Relaxed structures: P6/mmm NbAu2(10-10) on P4/mmm MnPd(101)

2 cells of NbAu2(10-10) on 1 of MnPd(101), with [1-21-3] along [1-1-1]; the film is strained by +4.0% and −1.4% in the plane and −0.2% along its normal. The learned potential PET-MAD placed the film on the substrate, for up to three pairs of terminations. DFT then relaxed up to 6 Å on each side of the interface, with the rest of the substrate held and the rest of the film rigid, and the same atoms of each slab alone.

The interface (12 Au, 12 Mn, 6 Nb and 12 Pd atoms), relaxed in r2SCAN+rVV10:
42
Lattice="5.395 0 0 2.4016 4.831 0 0 0 38.4" pbc="T T F"
Mn 0.313 0.194 7.362
Pd 3.011 0.194 7.362
Pd 1.514 2.61 7.362
Mn 4.211 2.61 7.362
Mn 1.81 1.121 9.593
Pd 4.507 1.121 9.593
Pd 3.011 3.537 9.593
Mn 5.708 3.537 9.593
Mn 3.306 2.049 11.823
Pd 6.004 2.049 11.823
Pd 4.507 4.464 11.823
Mn 7.205 4.464 11.823
Mn 0.891 0.552 14.009
Mn 4.789 2.967 14.009
Pd 3.572 0.542 14.085
Pd 2.075 2.957 14.085
Pd 5.094 1.485 16.198
Pd 3.597 3.9 16.198
Mn 2.357 1.46 16.426
Mn 6.255 3.876 16.425
Mn 0.026 0.016 18.313
Mn 3.924 2.431 18.313
Pd 2.698 0.001 18.811
Pd 1.201 2.416 18.813
Nb 4.554 1.149 20.655
Nb 3.058 3.564 20.656
Au 1.859 1.15 21.567
Au 5.757 3.566 21.565
Au 3.805 2.357 23.109
Au 7.702 4.771 23.11
Nb 4.997 4.773 24.341
Nb 6.499 2.348 24.35
Au 3.796 2.353 25.75
Au 7.694 4.768 25.75
Au 1.851 1.138 27.052
Au 5.749 3.554 27.052
Nb 4.554 1.14 28.431
Nb 3.057 3.556 28.431
Au 1.852 1.139 29.702
Au 5.751 3.554 29.702
Au 3.795 2.354 31.077
Au 7.694 4.769 31.077

The strained slab of P6/mmm NbAu2(10-10) alone (12 Au and 6 Nb atoms), relaxed in r2SCAN+rVV10:
18
Lattice="5.395 0 0 2.4016 4.831 0 0 0 24" pbc="T T F"
Nb 4.128 0.886 6.787
Nb 2.632 3.301 6.787
Au 1.431 0.886 7.636
Au 5.329 3.301 7.636
Au 3.38 2.094 9.205
Au 7.278 4.509 9.205
Nb 6.077 2.094 10.477
Nb 4.58 4.51 10.477
Au 3.377 2.098 11.855
Au 7.275 4.513 11.855
Au 1.431 0.883 13.157
Au 5.329 3.298 13.157
Nb 4.135 0.885 14.536
Nb 2.638 3.301 14.536
Au 1.433 0.883 15.807
Au 5.331 3.299 15.807
Au 3.376 2.099 17.182
Au 7.274 4.514 17.182

The interface (12 Au, 12 Mn, 6 Nb and 12 Pd atoms), relaxed in r2SCAN+rVV10:
42
Lattice="5.395 0 0 2.4016 4.831 0 0 0 38.4" pbc="T T F"
Mn 0.313 0.194 7.258
Pd 3.011 0.194 7.258
Pd 1.514 2.61 7.258
Mn 4.211 2.61 7.258
Mn 1.81 1.121 9.488
Pd 4.507 1.121 9.488
Pd 3.011 3.537 9.488
Mn 5.708 3.537 9.488
Mn 3.306 2.049 11.718
Pd 6.004 2.049 11.718
Pd 4.507 4.464 11.718
Mn 7.205 4.464 11.718
Mn 0.932 0.577 13.91
Mn 4.83 2.993 13.91
Pd 3.611 0.566 13.981
Pd 2.114 2.982 13.981
Pd 5.149 1.519 16.101
Pd 3.652 3.935 16.101
Mn 2.406 1.491 16.307
Mn 6.304 3.906 16.307
Mn 0.062 0.039 18.216
Mn 3.961 2.454 18.216
Pd 2.733 0.022 18.696
Pd 1.236 2.438 18.693
Au 4.662 1.218 20.409
Au 3.162 3.631 20.409
Nb 1.954 1.204 21.64
Nb 5.847 3.629 21.64
Au 4.64 1.203 23.042
Au 3.143 3.618 23.042
Au 6.589 2.411 24.35
Au 5.092 4.826 24.351
Nb 3.892 2.412 25.685
Nb 7.79 4.827 25.685
Au 6.589 2.41 27.012
Au 5.092 4.826 27.012
Au 4.642 1.198 28.347
Au 3.145 3.613 28.347
Nb 1.947 1.195 29.649
Nb 5.845 3.611 29.649
Au 4.64 1.201 31.046
Au 3.143 3.616 31.046

The strained slab of P6/mmm NbAu2(10-10) alone (12 Au and 6 Nb atoms), relaxed in r2SCAN+rVV10:
18
Lattice="5.395 0 0 2.4016 4.831 0 0 0 24" pbc="T T F"
Au 5.061 1.477 6.603
Au 3.565 3.893 6.603
Nb 2.364 1.476 8.069
Nb 6.262 3.891 8.069
Au 5.061 1.476 9.307
Au 3.565 3.891 9.307
Au 3.111 0.268 10.676
Au 1.615 2.684 10.676
Nb 0.413 0.269 12.002
Nb 4.311 2.685 12.002
Au 3.109 0.268 13.329
Au 1.613 2.683 13.329
Au 5.061 1.471 14.664
Au 3.564 3.886 14.664
Nb 2.366 1.468 15.967
Nb 6.264 3.884 15.967
Au 5.059 1.474 17.363
Au 3.562 3.889 17.363
